Relaxed surfaces of PaCF (R-3m)

Miller indices refer to the conventional cell with roughly a = 3.9 Å, c = 19.7 Å. A slab's termination, or an adsorbate's site, needn't be the most stable one. Unless it was free, the lattice is the bulk crystal's, which may come from another functional.

A (0001) slab (4 C, 4 F and 4 Pa atoms), relaxed in r2SCAN:
12
Lattice="3.8951 0 0 -1.9475 3.3732 0 0 0 27.6066" pbc="T T F"
F 0 0 7.796
Pa 1.948 1.124 9
C 0 2.249 9.584
C 1.948 1.124 11.303
Pa 0 2.249 11.885
F 0 0 13.123
F 0 2.249 14.484
Pa 0 0 15.722
C 1.948 1.124 16.304
C 0 0 18.022
Pa 1.948 1.124 18.607
F 0 2.249 19.81

A (01-12) slab (10 C, 10 F and 10 Pa atoms), relaxed in r2SCAN:
30
Lattice="3.8951 0 0 0 7.0976 0 0 0 29.9187" pbc="T T F"
F 1.948 5.86 7.628
C 0 2.487 7.893
Pa 1.948 1.557 8.614
Pa 0 4.584 8.577
F 0 6.99 9.246
C 1.948 3.737 9.434
C 1.948 1.311 10.936
F 0 5.049 10.997
Pa 1.948 3.508 11.715
Pa 0 0.415 11.819
F 1.948 5.966 12.501
C 0 2.606 12.584
C 0 0.23 14.139
F 1.948 3.96 14.223
Pa 0 2.425 14.896
Pa 1.948 6.427 15.023
F 0 4.892 15.696
C 1.948 1.523 15.78
C 1.948 6.245 17.335
F 0 2.885 17.418
Pa 1.948 1.338 18.1
Pa 0 5.343 18.203
F 1.948 3.802 18.922
C 0 0.442 18.982
C 0 5.114 20.484
F 1.948 1.861 20.672
Pa 0 0.197 21.305
Pa 1.948 4.267 21.342
C 1.948 6.364 22.026
F 0 2.991 22.291

A (01-11) slab (20 C, 20 F and 20 Pa atoms), relaxed in r2SCAN:
60
Lattice="3.8951 0 0 -1.9475 20.4755 0 0 0 27.9231" pbc="T T F"
F 0 11.684 7.378
C 1.948 8.775 8.383
Pa 1.948 10.926 8.594
F 0 5.402 8.783
Pa 0 8.019 9.301
C 1.948 2.014 9.542
C 0 10.312 9.686
F 1.948 18.897 9.824
Pa 1.948 4.174 9.923
F 1.948 6.617 10.272
Pa 0 1.203 10.398
F 1.948 12.228 10.628
C 0 15.539 10.559
C 0 3.503 10.881
Pa 0 17.711 10.942
F 0 20.174 11.279
Pa 1.948 14.722 11.419
C 0 8.297 11.629
Pa 0 10.619 11.931
C 1.948 17.02 11.911
F 1.948 5.011 12.261
F 0 13.16 12.313
Pa 1.948 7.584 12.642
C 0 1.344 12.719
C 1.948 9.917 12.946
Pa 0 3.629 13.196
F 0 18.524 13.282
F 0 6.188 13.564
Pa 1.948 0.587 13.713
C 1.948 14.836 13.744
C 1.948 2.861 14.179
Pa 1.948 17.11 14.21
F 0 11.509 14.359
F 1.948 19.649 14.641
Pa 0 14.068 14.727
C 1.948 7.78 14.977
C 0 16.352 15.204
Pa 1.948 10.113 15.281
F 0 4.537 15.61
F 1.948 12.686 15.662
C 1.948 0.677 16.012
Pa 0 7.078 15.992
C 0 9.4 16.294
Pa 1.948 2.975 16.504
F 1.948 17.999 16.644
C 0 14.194 17.042
Pa 1.948 20.462 16.981
F 1.948 5.468 17.295
C 0 2.158 17.364
Pa 0 16.493 17.525
F 1.948 11.08 17.651
Pa 1.948 13.523 18
F 0 19.276 18.099
C 0 7.385 18.237
C 1.948 15.683 18.381
Pa 0 9.678 18.622
F 0 12.295 19.14
Pa 1.948 6.771 19.329
C 1.948 8.922 19.54
F 0 6.013 20.545

A (02-21) slab (14 C, 14 F and 14 Pa atoms), relaxed in r2SCAN:
42
Lattice="3.8951 0 0 -1.9475 13.5107 0 0 0 28.4989" pbc="T T F"
F 0 11.816 7.461
C 1.948 9 8.687
Pa 1.948 11.157 8.734
F 0 5.672 9.332
Pa 0 8.316 9.661
C 0 10.63 9.87
C 1.948 2.353 10.356
Pa 1.948 4.537 10.567
F 1.948 6.996 10.732
F 1.948 12.598 10.684
Pa 0 1.614 11.287
C 0 3.95 11.579
C 0 8.769 11.962
Pa 0 11.104 12.087
F 1.948 0.146 12.292
F 1.948 5.554 12.84
Pa 1.948 8.138 13.029
C 1.948 10.485 13.155
C 0 1.934 13.585
Pa 0 4.248 13.875
F 0 6.825 14.053
F 0 12.178 14.446
Pa 1.948 1.244 14.624
C 1.948 3.558 14.914
C 1.948 8.518 15.344
Pa 1.948 10.864 15.47
F 1.948 13.449 15.658
F 0 5.346 16.207
Pa 0 7.899 16.411
C 0 10.234 16.537
C 1.948 1.542 16.919
Pa 1.948 3.878 17.212
F 1.948 6.405 17.815
F 1.948 12.007 17.767
Pa 0 0.955 17.932
C 0 3.139 18.143
C 0 8.373 18.629
Pa 0 10.686 18.837
F 0 13.331 19.167
Pa 1.948 7.845 19.765
C 1.948 10.003 19.812
F 0 7.187 21.038
